Relaxed structures from a DFT study of one CH4 molecule in amorphous SiO2 of low density

They can include metastable forms, forms that only their symmetry keeps from distorting, and reference structures, such as a clean host or a free molecule. Many lattices were held, and may come from another functional. Learned potentials proposed many of the starting structures, and made any amorphous part.

A cell of the film with one added CH4 (1 C, 4 H, 72 O and 36 Si atoms), relaxed in r2SCAN+rVV10:
113
Lattice="12.0063 -0.0987 -0.417 -0.0958 12.1549 0.129 -0.4126 0.1279 12.502" pbc="T T T"
O 10.191 1.212 -0.234
O 7.922 2.535 -0.086
Si 7.579 4.092 -0.045
O 1.883 4.352 0.025
Si 10.806 10.13 0.096
O 11.818 11.402 0.108
O 8.91 4.958 0.346
O 1.617 7.013 0.291
O 11.691 8.788 0.27
O 7.885 12.064 0.278
O 0.759 1.873 0.488
Si 0.587 3.485 0.495
Si 1.27 8.537 0.712
O 7.234 9.545 0.697
Si 7.124 7.935 0.774
O 6.457 4.32 1.102
O 9.687 10.333 1.249
Si 8.118 10.784 1.255
O 8.506 7.351 1.412
Si 9.112 5.873 1.682
O 5.86 7.546 1.713
O 0.184 3.997 1.957
O 10.664 5.984 2.087
O 1.79 8.692 2.235
Si 6.728 4.477 2.688
O 8.222 5.143 2.844
O 7.69 11.143 2.786
Si -0.026 5.238 2.953
O 1.249 6.223 3.029
Si 5.292 7.042 3.15
O 3.708 7.236 3.24
O 5.595 5.451 3.287
Si 2.137 7.55 3.337
O 6.716 3.012 3.364
O 8.547 1.104 4.016
O 11.74 4.457 3.97
Si 8.327 11.626 4.205
O 6.03 7.876 4.345
O 9.689 10.751 4.396
Si 7.507 2.252 4.55
O 8.656 8.262 4.495
O 11.301 8.604 4.691
O 1.794 8.083 4.824
Si 9.858 9.254 5.011
Si 7.35 7.594 5.236
O 8.292 3.387 5.368
Si 11.392 5.013 5.436
O 7.386 5.978 5.382
O 6.424 1.53 5.512
H 4.322 4.755 5.541
O 9.858 5.46 5.513
O 7.439 11.337 5.556
Si 0.546 7.974 5.848
Si 8.423 4.877 5.941
O 0.275 6.413 6.166
H 4.14 6.411 6.189
Si 6.5 0.112 6.29
O 4.982 11.503 6.303
C 4.074 5.345 6.424
O 11.615 3.813 6.466
O 9.755 9.354 6.627
H 3.058 5.113 6.752
O 7.386 8.216 6.752
O 3.276 9.559 7.13
H 4.773 5.115 7.231
O 2.548 12.109 7.186
O 0.881 8.647 7.284
Si 3.799 11.072 7.294
O 8.215 4.763 7.546
Si 8.803 8.442 7.554
O 6.912 0.44 7.84
O 1.348 2.196 7.798
O 9.513 7.006 7.825
O 10.791 1.682 7.879
Si -0.07 2.929 8.088
Si 1.842 0.722 8.239
Si 2.222 8.846 8.153
Si 8.771 5.814 8.64
O 2.838 7.444 8.692
Si 11.119 0.377 8.804
O 4.41 11.129 8.792
O 0.413 12.026 8.767
O 9.797 11.492 8.918
O 8.652 9.113 8.986
Si 6.944 0.356 9.471
O 2.89 0.896 9.479
O 0.021 3.773 9.454
O 7.636 6.527 9.518
O 1.963 9.751 9.5
O 9.779 5.021 9.585
O 5.076 6.572 9.787
Si 8.872 10.471 9.787
O 7.366 11.026 9.986
Si 4.026 12.091 10.039
Si 11.228 4.6 10.082
Si 3.609 7.127 10.086
O 5.512 0.713 10.178
O 11.446 0.864 10.308
O 8.011 1.306 10.264
Si 6.452 6.34 10.585
O 0.165 5.988 10.76
O 2.812 6.028 10.953
O 3.683 8.488 10.979
Si 2.679 9.762 10.983
O 6.547 4.799 11.089
O 9.597 10.19 11.19
O 3.516 11.129 11.233
O 11.015 3.83 11.49
Si 1.438 5.921 11.77
O 6.542 7.399 11.807
Si 11.285 0.873 11.908
Si 8.213 1.325 11.893
O 1.6 9.651 12.17

A cell of the film with one added CH4 (1 C, 4 H, 72 O and 36 Si atoms), relaxed in r2SCAN+rVV10:
113
Lattice="12.0063 -0.0987 -0.417 -0.0958 12.1549 0.129 -0.4126 0.1279 12.502" pbc="T T T"
O 10.192 1.18 -0.197
O 7.924 2.51 -0.069
Si 7.589 4.069 -0.034
O 1.858 4.342 0.013
Si 10.814 10.109 0.11
O 11.827 11.381 0.129
H 3.576 1.066 0.285
O 1.636 7.007 0.296
O 11.7 8.769 0.29
O 7.878 12.041 0.295
C 4.322 1.852 0.418
O 8.924 4.928 0.356
O 0.762 1.852 0.511
Si 0.582 3.462 0.512
H 5.296 1.406 0.626
Si 1.282 8.527 0.719
O 7.234 9.519 0.699
Si 7.128 7.908 0.771
O 6.47 4.316 1.112
H 4.027 2.488 1.255
O 9.687 10.309 1.255
Si 8.117 10.756 1.265
O 8.519 7.331 1.393
Si 9.123 5.855 1.682
O 5.877 7.514 1.725
O 0.204 3.979 1.978
O 10.674 5.968 2.089
O 1.816 8.684 2.237
Si 6.742 4.461 2.699
O 7.692 11.108 2.799
O 8.23 5.142 2.852
Si -0.015 5.228 2.963
O 1.256 6.219 3.031
Si 5.304 7.014 3.161
O 3.721 7.213 3.25
O 5.602 5.422 3.309
Si 2.153 7.54 3.34
O 6.748 2.991 3.363
O 8.567 1.072 4.012
O 11.753 4.453 3.984
Si 8.335 11.596 4.215
O 6.041 7.844 4.361
O 9.694 10.718 4.409
Si 7.545 2.235 4.547
O 8.665 8.231 4.496
O 11.312 8.573 4.678
O 1.811 8.072 4.827
Si 9.87 9.217 5.013
Si 7.365 7.562 5.245
O 8.349 3.368 5.35
O 7.403 5.946 5.394
O 6.467 1.531 5.528
Si 11.414 5.004 5.452
O 9.882 5.461 5.535
O 7.448 11.323 5.569
Si 0.56 7.962 5.848
Si 8.453 4.853 5.946
O 0.303 6.401 6.18
Si 6.521 0.111 6.303
O 4.99 11.531 6.313
O 11.634 3.797 6.475
O 9.782 9.297 6.632
O 7.409 8.183 6.762
O 3.262 9.603 7.114
O 2.568 12.163 7.216
O 0.886 8.652 7.277
Si 3.804 11.106 7.303
O 8.235 4.718 7.548
Si 8.824 8.401 7.568
O 6.933 0.432 7.855
O 10.802 1.672 7.898
O 1.364 2.225 7.886
O 9.518 6.961 7.862
Si -0.075 2.937 8.124
Si 2.232 8.86 8.137
Si 1.862 0.743 8.29
O 2.869 7.455 8.646
Si 8.74 5.778 8.658
Si 11.133 0.368 8.823
O 4.418 11.131 8.8
O 0.437 12.031 8.797
O 9.821 11.47 8.922
O 8.678 9.089 8.993
Si 6.966 0.335 9.485
O 2.909 0.887 9.534
O -0.041 3.804 9.477
O 7.576 6.51 9.485
O 1.972 9.74 9.5
O 9.692 4.987 9.664
O 5.035 6.506 9.812
Si 8.896 10.449 9.791
O 7.389 11.002 9.987
Si 11.157 4.588 10.133
Si 3.576 7.097 10.065
Si 4.048 12.072 10.068
O 5.539 0.686 10.201
O 11.44 0.853 10.332
O 8.034 1.281 10.284
Si 6.427 6.308 10.587
O 0.067 5.994 10.822
O 2.719 6.005 10.878
O 3.658 8.44 10.984
Si 2.683 9.736 10.986
O 6.56 4.772 11.097
O 9.617 10.171 11.197
O 3.547 11.083 11.244
O 10.986 3.788 11.527
Si 1.389 5.913 11.764
O 6.528 7.375 11.804
Si 11.286 0.853 11.934
Si 8.218 1.3 11.915
H 3.969 2.592 12.017
O 1.596 9.644 12.168

A cell of the film with one added CH4 (1 C, 4 H, 72 O and 36 Si atoms), relaxed in r2SCAN+rVV10:
113
Lattice="12.0063 -0.0987 -0.417 -0.0958 12.1549 0.129 -0.4126 0.1279 12.502" pbc="T T T"
O 10.188 1.273 -0.337
O 7.911 2.59 -0.205
Si 7.573 4.149 -0.167
O 7.976 -0.033 0.029
Si 10.81 10.19 -0.022
O 11.818 11.466 0
O 8.909 5.009 0.222
O 1.634 7.084 0.169
O 11.698 8.851 0.156
H 3.576 0.988 0.337
C 4.293 1.807 0.416
O 0.758 1.936 0.378
Si 0.587 3.547 0.378
H 5.292 1.409 0.603
Si 7.12 7.99 0.643
Si 1.28 8.607 0.589
O 7.228 9.601 0.57
O 6.455 4.391 0.981
O 9.682 10.387 1.124
Si 8.113 10.838 1.131
H 4.003 2.46 1.241
O 8.507 7.409 1.27
Si 9.111 5.932 1.552
O 5.864 7.597 1.592
O 0.2 4.064 1.842
O 10.662 6.043 1.958
O 1.809 8.766 2.108
Si 6.729 4.539 2.567
O 8.219 5.214 2.72
O 7.686 11.196 2.663
Si -0.024 5.308 2.831
O 1.243 6.303 2.904
Si 5.295 7.097 3.03
O 3.711 7.292 3.122
O 6.73 3.071 3.235
O 5.594 5.505 3.177
Si 2.144 7.622 3.212
O 11.743 4.528 3.85
O 8.556 1.158 3.882
Si 8.328 11.682 4.08
O 6.033 7.93 4.226
O 9.69 10.805 4.27
Si 7.528 2.315 4.419
O 8.658 8.318 4.366
O 11.304 8.66 4.553
O 1.802 8.155 4.699
Si 9.862 9.307 4.881
Si 7.356 7.65 5.113
O 8.324 3.451 5.227
Si 11.403 5.082 5.317
O 7.393 6.034 5.264
O 6.45 1.603 5.396
O 9.87 5.536 5.396
O 7.443 11.401 5.433
Si 0.551 8.042 5.719
Si 8.439 4.937 5.815
O 0.29 6.48 6.043
Si 6.513 0.183 6.17
O 4.987 11.592 6.182
O 11.624 3.879 6.345
O 9.768 9.397 6.499
O 7.397 8.274 6.628
O 2.657 0.062 6.948
O 3.265 9.66 6.993
O 0.879 8.724 7.152
Si 3.801 11.166 7.173
O 8.229 4.809 7.42
Si 8.814 8.494 7.431
O 6.926 0.506 7.721
O 1.359 2.29 7.721
O 9.513 7.055 7.715
O 10.8 1.753 7.768
Si -0.071 3.01 7.983
Si 2.225 8.928 8.014
Si 1.856 0.811 8.143
Si 8.755 5.867 8.522
O 2.853 7.522 8.533
Si 11.129 0.447 8.691
O 4.414 11.204 8.67
O 0.43 12.106 8.661
O 9.814 11.553 8.793
O 8.67 9.173 8.861
O -0.008 3.867 9.342
Si 6.959 0.416 9.352
O 2.904 0.968 9.384
O 7.605 6.588 9.376
O 1.965 9.817 9.371
O 9.735 5.078 9.5
O 5.054 6.61 9.663
Si 8.889 10.531 9.661
Si 3.591 7.184 9.941
O 7.382 11.084 9.86
Si 4.04 12.155 9.929
Si 11.192 4.67 9.985
O 5.53 0.77 10.064
O 8.026 1.364 10.147
O 11.443 0.931 10.199
Si 6.435 6.394 10.456
O 0.112 6.069 10.67
O 2.763 6.089 10.782
O 3.669 8.534 10.849
Si 2.682 9.82 10.854
O 6.544 4.855 10.965
O 9.612 10.251 11.066
O 3.534 11.175 11.11
O 11.002 3.883 11.385
Si 1.414 5.991 11.64
O 6.525 7.456 11.676
Si 11.282 0.937 11.8
Si 8.213 1.384 11.778
H 3.885 2.517 11.993
O 1.599 9.721 12.04
O 1.46 4.548 12.393

A cell of the film with one added CH4 (1 C, 4 H, 72 O and 36 Si atoms), relaxed in r2SCAN+rVV10:
113
Lattice="12.0063 -0.0987 -0.417 -0.0958 12.1549 0.129 -0.4126 0.1279 12.502" pbc="T T T"
O 10.147 1.189 -0.11
O 7.874 2.516 0.017
Si 7.537 4.074 0.054
O 1.803 4.349 0.088
Si 10.768 10.116 0.198
O 11.781 11.388 0.212
O 8.871 4.934 0.441
O 1.586 7.013 0.38
O 11.651 8.775 0.38
O 7.837 12.047 0.385
O 0.719 1.859 0.593
Si 0.533 3.469 0.6
Si 1.233 8.533 0.804
O 7.19 9.527 0.788
Si 7.086 7.916 0.858
O 6.418 4.312 1.204
O 9.643 10.316 1.345
Si 8.073 10.763 1.355
O 8.483 7.341 1.47
Si 9.078 5.863 1.764
O 5.843 7.518 1.823
O 0.168 3.981 2.071
O 10.63 5.968 2.168
O 1.772 8.689 2.32
Si 6.698 4.468 2.789
O 8.182 5.158 2.936
O 7.649 11.113 2.89
Si -0.059 5.233 3.051
O 1.21 6.226 3.12
Si 5.26 7.017 3.254
O 3.676 7.218 3.334
O 5.556 5.425 3.401
Si 2.109 7.546 3.425
O 6.715 3 3.458
O 8.532 1.076 4.102
O 11.702 4.462 4.072
Si 8.291 11.6 4.306
O 5.99 7.845 4.459
O 9.648 10.719 4.502
Si 7.516 2.243 4.638
O 8.614 8.234 4.585
O 11.263 8.571 4.76
O 1.766 8.082 4.911
Si 9.822 9.216 5.102
Si 7.317 7.564 5.338
O 8.327 3.377 5.434
Si 11.371 5.015 5.542
O 7.357 5.947 5.486
O 6.438 1.546 5.623
O 9.841 5.481 5.628
O 7.402 11.331 5.66
Si 0.515 7.969 5.931
Si 8.415 4.86 6.035
O 0.267 6.408 6.268
Si 6.48 0.125 6.395
O 4.943 11.556 6.399
O 11.588 3.807 6.564
O 9.739 9.292 6.721
O 7.363 8.184 6.854
O 3.204 9.634 7.191
O 2.529 12.2 7.309
O 0.836 8.667 7.358
Si 3.756 11.132 7.387
H 4.384 2.751 7.507
H 4.879 4.457 7.6
O 8.195 4.719 7.637
Si 8.779 8.403 7.66
O 6.888 0.436 7.949
O 10.752 1.679 7.981
O 1.318 2.251 8.002
O 9.469 6.963 7.964
C 4.841 3.511 8.145
Si -0.13 2.952 8.219
Si 2.183 8.881 8.215
Si 1.817 0.764 8.389
H 5.859 3.213 8.407
O 2.83 7.477 8.715
Si 8.681 5.782 8.752
Si 11.085 0.376 8.907
O 4.371 11.142 8.884
O 0.392 12.044 8.88
O 9.776 11.474 9.01
H 4.253 3.636 9.055
O 8.631 9.096 9.082
Si 6.917 0.34 9.579
O 2.859 0.89 9.639
O -0.117 3.819 9.571
O 7.508 6.515 9.565
O 1.923 9.754 9.583
O 9.614 4.99 9.776
O 4.974 6.509 9.905
Si 8.849 10.455 9.88
Si 3.515 7.106 10.14
O 7.343 11.008 10.08
Si 11.084 4.597 10.235
Si 4 12.074 10.157
O 5.49 0.687 10.299
O 11.393 0.862 10.416
O 7.985 1.288 10.373
Si 6.368 6.314 10.676
O -0.012 6.007 10.921
O 2.64 6.015 10.935
O 3.599 8.443 11.068
Si 2.631 9.743 11.071
O 6.503 4.779 11.187
O 9.57 10.176 11.286
O 3.501 11.085 11.333
O 10.926 3.794 11.629
Si 1.324 5.923 11.842
O 6.474 7.382 11.892
Si 11.241 0.86 12.018
Si 8.172 1.307 12.004
O 1.542 9.651 12.251

A cell of the film (72 O and 36 Si atoms), relaxed in r2SCAN+rVV10:
108
Lattice="12.0063 -0.0987 -0.417 -0.0958 12.1549 0.129 -0.4126 0.1279 12.502" pbc="T T T"
O 10.197 1.208 -0.233
O 7.923 2.525 -0.08
Si 7.583 4.082 -0.037
O 1.897 4.343 0.024
Si 10.814 10.122 0.1
O 11.824 11.397 0.112
O 1.624 7.003 0.295
O 11.7 8.781 0.273
O 7.894 12.054 0.282
O 8.916 4.945 0.354
O 0.767 1.866 0.49
Si 0.6 3.478 0.495
Si 1.279 8.527 0.713
O 7.241 9.535 0.703
Si 7.131 7.925 0.778
O 6.461 4.316 1.11
O 9.695 10.323 1.254
Si 8.126 10.774 1.259
O 8.512 7.34 1.416
Si 9.117 5.862 1.688
O 5.867 7.533 1.717
O 0.198 3.992 1.955
O 10.668 5.973 2.093
O 1.802 8.685 2.234
Si 6.731 4.468 2.696
O 7.697 11.136 2.789
O 8.225 5.136 2.851
Si -0.018 5.229 2.955
O 1.253 6.22 3.033
Si 5.299 7.033 3.155
O 3.715 7.227 3.249
O 5.6 5.442 3.302
Si 2.145 7.545 3.339
O 6.722 3.001 3.366
O 8.555 1.096 4.018
O 11.749 4.443 3.971
Si 8.334 11.619 4.208
O 6.038 7.869 4.349
O 9.697 10.745 4.398
O 8.663 8.257 4.498
Si 7.515 2.245 4.552
O 11.308 8.597 4.692
O 1.8 8.079 4.825
Si 9.866 9.248 5.014
Si 7.358 7.589 5.24
O 8.299 3.381 5.368
Si 11.398 5.004 5.434
O 7.392 5.973 5.391
O 6.435 1.521 5.517
O 9.865 5.457 5.505
O 7.446 11.328 5.559
Si 0.552 7.966 5.848
Si 8.434 4.871 5.941
O 0.284 6.403 6.16
Si 6.507 0.102 6.293
O 4.988 11.497 6.303
O 11.611 3.807 6.469
O 9.764 9.349 6.63
O 7.396 8.212 6.756
O 3.28 9.553 7.126
O 2.551 12.102 7.181
O 0.888 8.633 7.285
Si 3.802 11.066 7.292
O 8.234 4.754 7.547
Si 8.813 8.436 7.557
O 6.917 0.43 7.844
O 1.35 2.187 7.789
O 9.522 7 7.826
O 10.795 1.674 7.882
Si -0.067 2.921 8.087
Si 1.845 0.715 8.234
Si 2.231 8.835 8.151
Si 8.785 5.806 8.642
O 2.855 7.434 8.686
Si 11.125 0.369 8.807
O 4.411 11.123 8.79
O 0.418 12.018 8.767
O 9.802 11.485 8.923
O 8.661 9.105 8.99
Si 6.948 0.347 9.475
O 2.894 0.893 9.473
O 0.032 3.762 9.454
O 7.65 6.515 9.524
O 1.969 9.738 9.498
O 9.796 5.016 9.585
O 5.09 6.566 9.785
Si 8.878 10.463 9.791
O 7.372 11.017 9.99
Si 4.027 12.085 10.036
Si 11.243 4.592 10.082
Si 3.623 7.122 10.084
O 5.515 0.704 10.179
O 11.455 0.855 10.31
O 8.014 1.298 10.268
Si 6.463 6.332 10.587
O 0.182 5.979 10.758
O 2.827 6.028 10.957
O 3.695 8.485 10.974
Si 2.686 9.754 10.98
O 6.553 4.792 11.096
O 9.603 10.182 11.194
O 3.514 11.125 11.231
O 11.029 3.824 11.49
Si 1.452 5.913 11.771
O 6.548 7.392 11.809
Si 11.292 0.867 11.911
Si 8.218 1.318 11.897
O 1.607 9.638 12.167

A cell of the film with one added CH4 (1 C, 4 H, 72 O and 36 Si atoms), relaxed in r2SCAN+rVV10:
113
Lattice="12.4494 0.5335 -0.5064 0.535 12.3085 0.1234 -0.499 0.114 12.1183" pbc="T T T"
O 7.408 6.494 -0.119
H 7.875 9.436 -0.1
O 11.617 1.918 -0.018
Si 11.582 10.512 0.039
Si 7.784 3.295 0.052
Si 4.272 9.172 0.067
Si 10.778 3.222 0.432
O 9.208 2.825 0.683
O 11.168 6.368 0.655
Si 6.347 5.657 0.793
O 2.919 9.678 0.788
O 10.369 10.082 1.01
O 6.956 4.192 1.122
O 1.225 7.666 1.228
Si 2.055 6.274 1.267
O 5.181 8.561 1.261
O 0.442 10.14 1.49
O 11.479 3.979 1.698
Si 1.691 9.153 1.687
Si 11.991 5.53 1.799
O 1.135 5.138 1.962
O 3.431 6.602 2.07
O 6.026 6.344 2.226
Si 4.819 7.41 2.357
Si 10.294 9.871 2.609
O 8.742 9.589 3.021
O 11.265 8.664 3.066
O 2.134 9.083 3.229
O 11.709 6.114 3.275
O 10.786 11.209 3.405
O 4.628 8.135 3.779
O 6.634 10.903 4.035
Si 11.689 7.506 4.108
O 3.96 10.673 4.085
Si 3.415 9.143 4.204
Si 7.956 10.028 4.368
O 9.523 0.932 4.814
Si 5.261 11.243 4.84
Si 10.383 11.659 4.908
O 4.696 0.53 5.024
O 7.501 8.757 5.242
O 0.697 7.244 5.257
O 10.591 7.47 5.296
O 9.004 10.88 5.288
O 7.029 1.651 5.551
O 2.926 8.659 5.65
Si 8.616 1.764 5.85
O 9.03 3.327 5.759
O 11.553 11.293 5.952
Si 5.606 1.227 6.185
O 5.212 10.458 6.264
Si 1.709 7.877 6.359
O 4.836 2.501 6.806
O 7.544 5.276 6.81
Si 10.203 7.049 6.808
Si 7.444 8.479 6.834
O 10.108 5.435 6.911
Si 8.88 4.403 6.953
O 6.207 7.459 7.106
O 2.325 6.666 7.245
O 0.937 9.007 7.217
Si 12.477 10.795 7.164
O 8.85 7.799 7.263
O 8.916 1.216 7.359
O 6.406 12.414 7.466
Si 5.968 10.855 7.64
O 5.188 5.003 7.675
Si 6.437 5.992 7.742
O 7.223 9.831 7.718
O 11.358 7.453 7.839
O 2.92 4.033 7.897
Si 4.482 3.581 7.958
O 0.946 11.484 8.263
O 8.773 3.607 8.361
Si 2.393 5.499 8.373
O 11.592 10.271 8.434
Si 8.665 2.03 8.746
O 0.893 5.288 8.929
O 4.975 10.726 8.897
O 7.201 1.63 9.295
O 6.838 6.267 9.284
O 4.931 2.956 9.394
Si -0.101 6.408 9.505
O 3.343 5.977 9.6
Si 12.384 9.697 9.741
O 9.804 1.737 9.822
Si 1.371 11.673 9.835
O 0.673 7.757 9.961
O 2.93 12.085 9.951
Si 5.831 1.817 10.144
Si 4.454 11.553 10.189
O 4.929 0.484 10.298
O 11.633 6.357 10.29
H 6.765 9.197 10.38
O -0.129 0.419 10.483
O 9.083 6.561 10.584
O 1.122 10.23 10.556
Si 7.586 5.969 10.665
H 8.514 9.178 10.696
H 7.63 10.722 10.696
Si 10.92 1.102 10.786
O 7.573 4.357 10.88
O 11.351 9.538 10.979
C 7.57 9.661 10.952
Si 3.351 6.429 11.138
Si 10.428 5.975 11.244
O 3.507 8.047 11.172
O 10.344 4.364 11.302
O 4.458 10.539 11.448
O 10.822 12.016 11.407
O 6.318 2.222 11.644
O 1.978 5.959 11.881
O 4.536 5.683 11.958

A cell of the film with one added CH4 (1 C, 4 H, 72 O and 36 Si atoms), relaxed in r2SCAN+rVV10:
113
Lattice="12.4494 0.5335 -0.5064 0.535 12.3085 0.1234 -0.499 0.114 12.1183" pbc="T T T"
O 7.388 6.51 -0.13
O 11.622 1.931 -0.033
Si 11.579 10.518 0.035
Si 7.783 3.304 0.052
Si 4.271 9.177 0.07
Si 10.778 3.23 0.419
H 2.11 2.872 0.605
O 11.167 6.377 0.649
O 9.21 2.83 0.677
Si 6.339 5.665 0.79
O 2.912 9.686 0.78
O 10.357 10.087 0.997
O 6.958 4.204 1.121
O 1.218 7.675 1.234
Si 2.05 6.283 1.266
O 5.17 8.568 1.271
O 0.435 10.146 1.492
O 11.481 3.985 1.686
Si 1.688 9.163 1.686
Si 11.988 5.536 1.791
O 1.132 5.144 1.957
O 3.425 6.604 2.071
O 6.021 6.349 2.225
Si 4.812 7.412 2.362
Si 10.286 9.874 2.598
O 8.737 9.59 3.017
O 11.259 8.667 3.053
O 2.136 9.093 3.227
O 11.704 6.116 3.267
O 10.779 11.212 3.394
O 4.623 8.132 3.786
O 6.634 10.905 4.04
Si 11.681 7.509 4.097
O 3.96 10.671 4.097
Si 3.412 9.143 4.208
Si 7.956 10.028 4.368
O 9.519 0.932 4.809
Si 5.263 11.239 4.85
Si 10.383 11.66 4.9
O 4.691 0.526 5.034
O 7.502 8.759 5.245
O 0.688 7.246 5.251
O 10.58 7.47 5.283
O 9.007 10.879 5.286
O 7.024 1.651 5.548
O 2.917 8.657 5.651
Si 8.612 1.763 5.845
O 9.026 3.325 5.753
O 11.556 11.297 5.942
Si 5.605 1.224 6.19
O 5.223 10.452 6.273
Si 1.7 7.873 6.356
O 4.835 2.496 6.813
O 7.542 5.275 6.803
Si 10.204 7.045 6.797
Si 7.448 8.476 6.836
Si 8.877 4.402 6.947
O 10.107 5.432 6.903
O 6.207 7.458 7.1
O 2.313 6.659 7.241
O 0.93 9.003 7.215
Si 12.475 10.796 7.157
O 8.852 7.792 7.262
O 8.909 1.216 7.355
O 6.414 12.41 7.47
Si 5.981 10.851 7.647
O 5.185 5.002 7.671
Si 6.434 5.991 7.735
O 7.233 9.822 7.733
O 11.37 7.45 7.815
O 2.918 4.029 7.904
Si 4.482 3.58 7.962
O 0.949 11.483 8.255
O 8.769 3.608 8.357
Si 2.39 5.497 8.376
O 11.588 10.277 8.428
Si 8.665 2.031 8.743
O 0.893 5.283 8.938
O 5 10.717 8.912
O 7.206 1.633 9.305
O 6.835 6.267 9.276
O 4.937 2.96 9.396
Si -0.104 6.41 9.497
O 3.341 5.984 9.598
Si 12.379 9.7 9.735
O 9.815 1.74 9.807
Si 1.375 11.669 9.826
O 2.938 12.069 9.941
O 0.666 7.76 9.953
Si 5.832 1.82 10.149
Si 4.463 11.551 10.193
O 4.931 0.487 10.301
O 11.617 6.367 10.277
O -0.121 0.418 10.475
O 1.121 10.229 10.549
O 9.069 6.581 10.591
Si 7.577 5.978 10.662
Si 10.928 1.108 10.776
H 1.672 2.987 10.941
O 7.569 4.367 10.88
O 11.348 9.546 10.974
Si 3.346 6.436 11.136
Si 10.417 5.989 11.238
O 3.513 8.053 11.171
O 10.334 4.377 11.293
O 10.826 12.026 11.404
O 4.474 10.539 11.456
O 6.314 2.232 11.649
H 2.325 1.604 11.857
C 2.196 2.688 11.852
H 3.174 3.174 11.889
O 1.967 5.982 11.875
O 4.524 5.682 11.961

A cell of the film with one added CH4 (1 C, 4 H, 72 O and 36 Si atoms), relaxed in r2SCAN+rVV10:
113
Lattice="12.4494 0.5335 -0.5064 0.535 12.3085 0.1234 -0.499 0.114 12.1183" pbc="T T T"
O 7.401 6.508 -0.127
O 11.629 1.93 -0.038
Si 7.792 3.302 0.046
Si 11.587 10.517 0.034
Si 4.281 9.172 0.071
Si 10.785 3.228 0.417
O 11.175 6.375 0.649
O 9.217 2.826 0.671
Si 6.349 5.662 0.789
O 2.928 9.693 0.785
O 10.365 10.093 1
O 6.967 4.2 1.116
O 1.238 7.673 1.22
Si 2.059 6.276 1.265
O 5.181 8.559 1.27
O 0.445 10.141 1.489
O 11.484 3.982 1.685
Si 1.701 9.161 1.682
Si 11.993 5.532 1.792
O 1.137 5.144 1.962
O 3.435 6.597 2.071
O 6.03 6.342 2.225
Si 4.821 7.405 2.362
Si 10.299 9.875 2.6
O 11.272 8.664 3.046
O 8.75 9.594 3.022
O 2.144 9.086 3.224
O 11.703 6.111 3.269
O 10.798 11.208 3.402
O 4.632 8.126 3.785
O 6.646 10.913 4.041
Si 11.691 7.508 4.093
O 3.972 10.666 4.089
Si 3.421 9.139 4.205
Si 7.967 10.034 4.37
O 9.528 0.936 4.801
Si 5.27 11.241 4.845
Si 10.395 11.664 4.904
O 4.691 0.527 5.03
O 0.702 7.235 5.241
O 7.506 8.765 5.245
O 10.592 7.486 5.283
O 9.021 10.88 5.29
O 7.029 1.643 5.537
O 2.925 8.657 5.649
O 9.018 3.331 5.741
Si 8.616 1.766 5.836
O 11.569 11.313 5.952
Si 5.61 1.226 6.182
H 12.17 3.716 6.173
Si 1.708 7.867 6.349
O 5.227 10.454 6.269
H 11.778 1.992 6.407
O 4.846 2.504 6.803
O 7.544 5.276 6.807
Si 10.207 7.056 6.793
Si 7.45 8.482 6.835
Si 8.883 4.406 6.939
O 10.105 5.444 6.884
O 6.212 7.462 7.1
O 2.324 6.657 7.236
O 0.925 8.991 7.203
Si 12.488 10.792 7.159
O 8.914 1.218 7.345
C -0.166 2.325 7.343
O 8.856 7.802 7.259
H 0.894 2.099 7.467
O 6.413 12.415 7.467
Si 5.981 10.855 7.644
O 5.19 5.007 7.676
Si 6.44 5.996 7.737
O 7.235 9.828 7.732
H 11.854 3.098 7.813
O 11.368 7.451 7.82
O 2.927 4.029 7.9
Si 4.491 3.582 7.958
O 8.788 3.611 8.349
O 0.982 11.459 8.261
Si 2.396 5.496 8.371
O 11.6 10.275 8.429
Si 8.677 2.034 8.733
O 0.897 5.285 8.928
O 4.996 10.721 8.905
O 7.216 1.639 9.294
O 6.842 6.274 9.278
O 4.94 2.952 9.391
Si -0.099 6.409 9.494
O 3.343 5.982 9.597
Si 12.387 9.698 9.739
O 9.824 1.736 9.8
Si 1.388 11.663 9.835
O 0.673 7.758 9.953
O 2.947 12.074 9.962
Si 5.845 1.817 10.141
Si 4.473 11.548 10.196
O 4.948 0.48 10.299
O 11.627 6.362 10.276
O -0.112 0.415 10.474
O 9.079 6.581 10.589
O 1.128 10.225 10.561
Si 7.586 5.98 10.661
Si 10.935 1.105 10.772
O 7.578 4.368 10.875
O 11.352 9.542 10.975
Si 3.352 6.429 11.136
Si 10.426 5.988 11.238
O 3.508 8.047 11.178
O 10.341 4.376 11.292
O 10.834 12.024 11.402
O 4.491 10.527 11.452
O 6.326 2.229 11.641
O 1.979 5.958 11.879
O 4.536 5.679 11.956
